Relaxed surfaces of Ru3Os3MgAl2Si7 (P-1)

Miller indices refer to the conventional cell with roughly a = 9.4 Å, b = 6.7 Å, c = 8.0 Å, alpha = 103.2°, beta = 106.4°, gamma = 100.2°. A slab's termination, or an adsorbate's site, needn't be the most stable one. Unless it was free, the lattice is the bulk crystal's, which may come from another functional.

A (10-1) slab (8 Al, 4 Mg, 12 Os, 12 Ru and 28 Si atoms), relaxed in r2SCAN+rVV10:
64
Lattice="6.6537 0 0 -3.173 9.8528 0 0 0 28.2385" pbc="T T F"
Mg 3.194 3.026 7.366
Si 0.375 1.425 7.735
Si 1.262 9.827 8.089
Si 2.098 5.439 8.258
Ru 4.108 6.514 8.553
Ru 0.92 3.553 8.746
Si -1.344 4.544 8.666
Os 2.403 0.836 8.85
Os 5.14 2.179 9.085
Os 3.243 9.407 9.288
Si -1.115 8.36 9.436
Si 2.13 7.359 9.611
Ru 0.065 6.262 9.78
Al 2.992 2.989 10.094
Si 0.524 1.726 10.38
Al 4.182 0.414 10.672
Al 4.052 5.821 10.835
Si 1.137 4.469 11.029
Al 5.273 3.152 11.401
Si 2.942 8.677 11.577
Ru -1.619 9.783 11.596
Si -0.378 7.675 11.758
Os 1.876 6.652 12.093
Os 3.129 4.012 12.395
Os -0.682 5.394 12.544
Ru 0.691 2.648 12.746
Si 2.907 1.663 12.992
Ru 0.977 9.417 13.048
Si 6.225 0.65 13.125
Si 3.868 6.09 13.461
Si 1.319 4.801 13.854
Mg -1.691 8.853 14.034
Mg 5.009 3.468 14.205
Si 1.999 7.52 14.384
Si -0.55 6.231 14.777
Si 0.265 1.818 15.113
Si 3.583 0.805 15.247
Ru 2.341 2.904 15.19
Ru 2.627 9.673 15.492
Os 3.999 6.927 15.694
Os 0.189 8.309 15.844
Os 1.442 5.669 16.145
Si 3.696 4.646 16.481
Ru 4.937 2.538 16.643
Si 0.376 3.644 16.661
Al -1.955 9.169 16.838
Si 2.181 7.852 17.21
Al -0.735 6.5 17.403
Al 2.309 2.054 17.566
Si 5.967 0.742 17.859
Al 0.326 9.332 18.145
Ru 3.253 6.059 18.459
Si 1.188 4.962 18.628
Si 4.432 3.96 18.803
Os 0.075 2.914 18.951
Os 1.35 0.289 19.154
Os 4.088 1.632 19.388
Ru 2.398 8.767 19.492
Si -1.992 7.777 19.573
Ru -0.79 5.806 19.685
Si 1.22 6.882 19.98
Si 2.056 2.494 20.15
Si 6.116 1.043 20.504
Mg 0.123 9.295 20.873

A (010) slab (8 Al, 4 Mg, 12 Os, 12 Ru and 28 Si atoms), relaxed in r2SCAN+rVV10:
64
Lattice="7.9905 0 0 -2.6438 8.9782 0 0 0 25.8639" pbc="T T F"
Al 5.337 2.711 7.359
Si 2.735 3.435 7.351
Si 1.378 7.862 7.431
Mg 0.388 1.426 7.462
Al -0.969 5.59 7.686
Si 4.605 7.401 7.7
Os 5.912 0.335 7.809
Os 4.575 5.044 7.804
Ru 3.087 1.044 8.12
Ru 1.558 5.47 8.099
Si 0.623 3.888 9.49
Si -0.638 8.433 9.453
Si 4.768 1.486 9.708
Ru 3.151 3.508 9.726
Si 3.33 5.968 9.715
Si 5.581 4.141 9.822
Os 1.783 7.909 9.834
Os 5.794 6.725 9.88
Si 4.305 8.701 9.87
Si 1.634 1.763 10.003
Ru 7.145 2.195 9.991
Si 0.21 6.203 10.049
Ru 0.714 0.292 11.604
Ru -0.792 4.774 11.616
Os 5.615 0.619 11.79
Os 4.287 5.274 11.841
Al 4.084 2.657 11.865
Si 2.789 7.144 11.898
Mg 1.746 4.226 11.978
Al 0.527 8.681 12.007
Si 7.28 2.297 12.389
Si -1.964 6.864 12.353
Si 1.506 1.652 13.475
Si 0.116 6.064 13.511
Al 5.615 4.246 13.857
Mg 4.396 8.702 13.886
Al 4.702 1.293 13.999
Si 3.353 5.784 13.966
Os 1.855 7.654 14.023
Os 3.171 3.331 14.074
Ru -1.056 8.154 14.248
Ru 0.081 3.658 14.26
Si 5.932 6.725 15.815
Ru 1.641 1.754 15.873
Si 7.152 2.187 15.861
Si 1.837 4.227 15.994
Os 4.359 5.019 16.03
Os 0.348 6.203 15.984
Si 0.561 8.787 16.042
Ru 5.635 0.442 16.138
Si 2.812 6.96 16.149
Si 4.017 2.464 16.156
Si 0.172 0.062 16.374
Si -1.21 4.495 16.411
Ru 5.699 2.906 17.744
Ru 4.584 7.458 17.765
Os 2.873 3.615 18.055
Os 1.567 7.884 18.06
Si 1.537 5.527 18.164
Al -0.88 7.338 18.178
Mg 0.407 2.524 18.402
Si 4.764 5.066 18.433
Si 6.05 0.515 18.513
Al 3.449 1.239 18.505

A (20-1) slab (12 Al, 6 Mg, 18 Os, 18 Ru and 42 Si atoms), relaxed in r2SCAN+rVV10:
96
Lattice="6.6537 0 0 -1.3511 15.1779 0 0 0 26.7274" pbc="T T F"
Si -0.458 6.109 7.429
Al 2.288 13.82 7.39
Ru 4.907 2.003 7.494
Ru 1.052 9.718 7.478
Si 0.298 3.132 7.638
Si 2.159 7.545 7.63
Si 2.847 11.015 7.589
Si 4.765 15.024 7.629
Mg 4.978 9.005 7.838
Al 2.446 1.186 7.978
Si 3.749 4.064 7.998
Si -0.083 11.719 8.083
Os 1.506 5.075 8.27
Ru 4.292 12.625 8.349
Os 4.138 6.431 8.46
Os 0.128 14.082 8.588
Os 0.303 7.51 9.314
Os 4.335 0.012 9.473
Os 0.235 1.362 9.521
Ru 2.77 8.886 9.616
Si 4.578 2.41 9.773
Si 0.536 9.889 9.792
Al 5.938 5.234 9.897
Si 1.25 3.421 9.959
Si 3.901 10.855 9.956
Mg 1.971 12.736 9.991
Si 2.32 6.556 10.253
Si 4.974 14.09 10.284
Si 2.19 0.239 10.503
Ru 3.345 4.385 10.525
Al 4.846 7.896 10.499
Ru -0.68 11.817 10.629
Ru 5.954 3.394 11.645
Al 0.422 7.261 11.804
Ru 1.912 10.836 11.77
Si 3.08 14.88 11.81
Si 0.329 1.111 11.976
Si 2.944 8.627 12.039
Si 1.399 4.313 12.203
Si 4.033 11.792 12.193
Mg 3.303 2.437 12.277
Al -0.69 9.964 12.39
Si 4.733 5.298 12.546
Si 0.677 12.801 12.525
Os 5.079 13.847 12.746
Ru 2.52 6.262 12.807
Os 0.974 15.167 12.894
Os 4.96 7.671 13.049
Os 5.175 1.122 13.678
Os 1.155 8.804 13.833
Ru 0.961 2.531 13.921
Os 3.705 10.124 13.982
Si 5.402 3.495 14.181
Si 1.453 11.17 14.202
Al 2.82 14.007 14.338
Si 2.082 4.48 14.524
Mg 0.177 6.356 14.45
Si 4.75 12.179 14.535
Si 0.537 0.166 14.689
Si 3.152 7.682 14.752
Al 3.058 1.532 14.924
Si 5.703 9.091 14.917
Ru 0.218 13.134 14.958
Ru 4.18 5.399 15.082
Ru 2.809 12.154 16.098
Al 5.288 0.897 16.228
Ru 0.135 4.408 16.202
Si 1.291 8.554 16.224
Si 3.809 9.881 16.443
Si 1.16 2.237 16.475
Mg 0.158 11.235 16.736
Al 4.197 3.559 16.83
Si 2.231 5.372 16.769
Si 4.883 13.116 16.771
Si 1.593 14.082 16.936
Si 5.556 6.383 16.954
Ru -0.64 15.085 17.111
Os 3.246 7.431 17.206
Os 5.8 8.781 17.254
Os 3.178 1.283 17.413
Os 2.002 9.889 18.14
Os 5.997 2.362 18.267
Ru 4.492 11.346 18.378
Os 1.975 3.718 18.458
Si 2.213 12.252 18.645
Si -0.269 4.729 18.729
Al 1.035 7.607 18.75
Mg 3.806 14.965 18.889
Si 1.322 1.248 19.098
Si 3.182 5.661 19.089
Si 4.019 8.947 19.099
Si -0.718 12.956 19.139
Ru 5.227 6.79 19.233
Ru 1.077 14.253 19.249
Si 3.939 2.684 19.298
Al -0.158 10.151 19.337

A (1-10) slab (8 Al, 4 Mg, 12 Os, 12 Ru and 28 Si atoms), relaxed in r2SCAN+rVV10 with the first 28 atoms held:
64
Lattice="7.9905 0 0 3.8295 9.6167 0 0 0 25.692" pbc="T T F"
Si 5.552 7.309 10.632
Si 2.199 1.328 10.711
Mg 8.534 3.67 10.662
Ru 3.154 6.603 10.824
Ru 3.07 3.572 11.295
Os 4.284 9.409 11.34
Os 6.019 3.007 11.433
Ru 7.233 8.844 11.478
Ru 7.149 5.814 11.949
Si 4.274 1.471 12.062
Si 4.75 5.107 12.141
Mg 9.76 8.746 12.111
Si 9.651 5.553 12.247
Si 7.53 1.58 12.64
Al 4.05 7.403 13.052
Si 2.067 3.533 13.43
Al 1.754 0.281 13.542
Si 6.943 3.903 13.53
Si 7.274 7.498 13.696
Os 4.471 3.185 13.856
Ru 4.211 0.14 14.212
Os 5.605 5.833 14.317
Os 11.172 9.383 14.298
Ru 8.736 5.459 14.403
Os 8.475 2.414 14.76
Si 9.502 7.718 14.919
Si 6.004 1.696 15.085
Al 3.202 5.318 15.073
Al 5.723 4.645 7.266
Si 3.568 0.929 7.683
Al 7.056 7.234 7.726
Si 8.389 1.06 7.911
Si 8.763 4.733 8.047
Os 5.964 0.513 8.147
Ru 9.503 6.939 8.408
Os 7.174 3.063 8.478
Os 4.761 6.541 8.469
Ru 2.201 2.646 8.652
Si 3.069 4.914 8.994
Os 5.825 9.208 8.952
Si 3.391 8.505 9.106
Al 4.729 2.622 9.157
Si 8.226 8.893 9.285
Al 6.235 5.012 9.761
Si 6.886 1.196 10.186
Si 8.648 6.87 10.513
Si 2.893 2.027 15.172
Al 4.91 7.892 15.497
Si 5.372 4.003 15.941
Si 3.356 0.085 16.514
Si 8.167 0.477 16.626
Si 8.659 4.112 16.6
Mg 6.982 6.29 16.624
Ru 9.629 9.39 16.678
Ru 9.607 6.349 17.016
Os 6.875 2.621 17.119
Ru 1.954 2.027 17.236
Os 4.407 5.809 17.229
Si 2.812 4.147 17.716
Ru 5.637 8.489 17.697
Si 3.266 7.936 17.764
Si 8.177 8.078 18.035
Mg 4.529 1.701 18.264
Si 5.804 4.264 18.33

A (100) slab (8 Al, 4 Mg, 12 Os, 12 Ru and 28 Si atoms), relaxed in r2SCAN+rVV10:
64
Lattice="6.6537 0 0 -1.8219 7.78 0 0 0 32.0943" pbc="T T F"
Si 1.959 3.484 7.537
Al -0.449 5.327 7.685
Ru 4.121 4.175 8.098
Si 4.821 1.925 8.329
Si 3.663 6.566 8.727
Os 1.634 5.312 8.979
Al 0.528 7.545 9.297
Ru 2.492 2.219 9.435
Mg -0.086 3.332 9.547
Ru 6.477 0.715 9.748
Os -1.146 5.704 10.299
Si 3.512 4.283 10.401
Si 4.344 1.212 10.598
Os 2.982 6.655 11.194
Si 0.957 5.333 11.331
Si 1.179 1.895 11.484
Si -1.435 7.405 11.956
Si 5.391 4.114 12.088
Os 3.41 2.661 12.271
Si 3.719 0.274 12.74
Si 2.85 5.071 13.036
Os 0.844 3.659 13.115
Al 5.644 1.89 13.617
Ru 1.624 0.815 13.721
Mg -0.125 6.01 14.081
Ru 3.866 7.156 14.082
Os 4.657 4.13 14.445
Si 2.646 2.774 14.724
Si 1.802 7.621 15.084
Ru 2.211 5.14 15.443
Al 0.132 3.717 15.672
Si 0.255 0.455 15.886
Si 4.432 5.793 16.209
Al 4.555 2.531 16.423
Ru 2.476 1.108 16.651
Si 1.064 6.407 17.011
Si 2.042 3.475 17.37
Os 0.03 2.119 17.649
Mg 4.812 0.238 18.013
Ru -1.001 6.873 18.012
Ru 3.063 5.434 18.373
Al -0.957 4.359 18.477
Os 3.843 2.589 18.979
Si 1.838 1.178 19.059
Si 0.968 5.975 19.354
Os 1.277 3.588 19.824
Si 5.95 2.135 20.007
Si 4.3 6.624 20.138
Si 3.508 4.353 20.61
Si 3.73 0.916 20.764
Os -0.117 7.374 20.9
Si 0.343 5.037 21.497
Si 1.175 1.965 21.694
Os 5.833 0.545 21.796
Ru 4.864 5.534 22.346
Mg 4.774 2.917 22.547
Ru 2.195 4.03 22.659
Al 2.337 6.483 22.797
Os 3.054 0.937 23.115
Si -0.798 7.463 23.368
Si -0.134 4.323 23.765
Ru 0.566 2.074 23.996
Al 5.136 0.922 24.409
Si 2.728 2.765 24.557

A (10-1) slab (12 Al, 6 Mg, 18 Os, 18 Ru and 42 Si atoms), relaxed in r2SCAN+rVV10 with the first 40 atoms held:
96
Lattice="6.6537 0 0 -3.173 9.8528 0 0 0 35.0865" pbc="T T F"
Si 6.207 0.673 13.131
Si 3.877 6.096 13.442
Si 1.333 4.797 13.845
Mg -1.691 8.875 14.058
Mg 5.008 3.446 14.181
Si 1.984 7.524 14.394
Si -0.56 6.225 14.797
Si 0.283 1.795 15.108
Ru 2.345 2.907 15.188
Si 3.574 0.799 15.273
Ru 2.616 9.673 15.48
Os 3.991 6.938 15.689
Os 0.176 8.306 15.895
Os 1.437 5.687 16.141
Si 3.688 4.663 16.418
Ru 4.947 2.539 16.624
Si 0.379 3.64 16.601
Al -1.949 9.217 16.834
Si 2.198 7.917 17.22
Al -0.819 6.549 17.487
Al 2.315 2.079 17.599
Si 5.952 0.712 17.866
Al 0.272 9.265 18.252
Si 1.117 4.989 18.485
Ru 3.203 6.089 18.462
Si 4.462 3.966 18.669
Os 0.059 2.941 18.945
Os 1.319 0.323 19.191
Os 4.158 1.691 19.397
Ru 2.361 8.808 19.607
Si -2.079 7.829 19.814
Ru -0.85 5.722 19.899
Si 1.212 6.833 19.979
Si 2.055 2.403 20.29
Si 6.165 1.104 20.693
Mg 3.141 5.183 20.906
Mg 0.013 9.606 21.028
Si 0.162 3.832 21.242
Si 4.272 2.533 21.645
Si 1.942 7.955 21.956
Mg 3.197 3.023 7.365
Si 0.38 1.423 7.735
Si 1.266 9.824 8.091
Si 2.101 5.441 8.257
Ru 4.111 6.517 8.553
Ru 0.924 3.554 8.747
Si -1.339 4.546 8.661
Os 2.406 0.833 8.851
Os 5.145 2.178 9.08
Os 3.245 9.408 9.295
Si -1.113 8.361 9.441
Si 2.133 7.359 9.617
Ru 0.066 6.262 9.783
Al 2.998 2.985 10.091
Si 0.529 1.723 10.379
Al 4.186 0.413 10.673
Al 4.059 5.818 10.829
Si 1.144 4.471 11.024
Al 5.285 3.165 11.384
Si 2.947 8.679 11.589
Ru -1.615 9.783 11.602
Si -0.379 7.675 11.766
Os 1.879 6.651 12.096
Os 3.136 4.01 12.387
Os -0.674 5.393 12.55
Ru 0.697 2.648 12.743
Si 2.91 1.659 12.991
Ru 0.973 9.416 13.055
Ru -2.65 9.065 22.031
Si -1.415 6.969 22.095
Ru 0.799 5.98 22.344
Os 2.17 3.236 22.537
Os 5.014 4.619 22.699
Os -0.383 1.977 22.99
Si 1.875 0.954 23.32
Ru -0.062 8.699 23.484
Si 2.029 9.802 23.497
Al 2.865 5.463 23.702
Si 0.352 4.158 24.062
Al 4.091 2.811 24.257
Al 3.963 8.216 24.413
Si 0.967 6.905 24.707
Al -1.502 5.643 24.996
Ru 1.43 2.367 25.303
Si 6.016 1.269 25.469
Si 2.609 0.268 25.645
Os 1.732 9.074 25.791
Os 3.004 6.451 26.006
Os -0.911 7.795 26.236
Ru 0.571 5.075 26.339
Si 2.835 4.083 26.426
Ru 4.039 2.111 26.533
Si -0.606 3.188 26.829
Si 3.711 8.657 26.996
Si 1.116 7.205 27.352
Mg -1.701 5.605 27.721
